Relaxed structures: NiSn with Zn on 1 of 10 Ni sites and Pb on 4 of 10 Sn sites

The cell and atoms relaxed within their starting symmetry. The learned potential PET-MAD chose the sites of any additives.

The crystal (Ni9Pb4Sn6Zn), relaxed in r2SCAN:
{"group": "P-1", "cell": {"a": 6.477, "b": 7.018, "c": 8.678, "alpha": 113.82, "beta": 90.81, "gamma": 90.08}, "sites": [["Ni", "1f", 0.5, 0, 0.5], ["Ni", "2i", 0.0971, 0.7932, 0.0926], ["Ni", "2i", 0.2105, 0.0994, 0.7097], ["Ni", "2i", 0.2801, 0.3865, 0.2931], ["Ni", "2i", 0.4059, 0.7068, 0.9064], ["Pb", "2i", 0.1505, 0.7977, 0.3943], ["Pb", "2i", 0.3715, 0.3851, 0.6096], ["Sn", "2i", 0.0588, 0.8355, 0.8155], ["Sn", "2i", 0.2514, 0.4167, 0.0008], ["Sn", "2i", 0.4457, 0.0178, 0.1985], ["Zn", "1g", 0, 0.5, 0.5]]}
